Relaxed surfaces of CaO (Cmmm)

Miller indices refer to the conventional cell with roughly a = 11.0 Å, b = 4.8 Å, c = 3.5 Å. A slab's termination, or an adsorbate's site, needn't be the most stable one. Unless it was free, the lattice is the bulk crystal's, which may come from another functional.

A (201) slab (15 Ca and 15 O atoms), relaxed in r2SCAN:
30
Lattice="4.7269 0 0 2.3634 6.4961 0 0 0 28.1917" pbc="T T F"
Ca 2.363 6.235 7.555
O 4.727 6.234 7.589
Ca 4.727 4.069 8.346
O 2.363 4.086 8.359
Ca 2.363 1.726 8.648
O 4.727 1.714 8.652
Ca 2.363 4.273 10.636
O 4.727 4.257 10.609
O 2.363 1.958 11.108
Ca 4.727 1.954 11.111
O 2.363 6.202 11.749
Ca 4.727 6.188 11.722
Ca 2.363 2.303 13.509
O 4.727 2.3 13.493
Ca 0 0 14.096
O 2.363 0 14.096
O 2.363 4.196 14.699
Ca 4.727 4.193 14.683
O 4.727 0.294 16.443
Ca 2.363 0.308 16.47
Ca 2.363 4.543 17.081
O 4.727 4.538 17.083
O 2.363 2.239 17.583
Ca 4.727 2.223 17.555
O 2.363 4.782 19.539
Ca 4.727 4.77 19.543
Ca 2.363 2.427 19.846
O 4.727 2.41 19.832
O 2.363 0.262 20.603
Ca 4.727 0.261 20.637
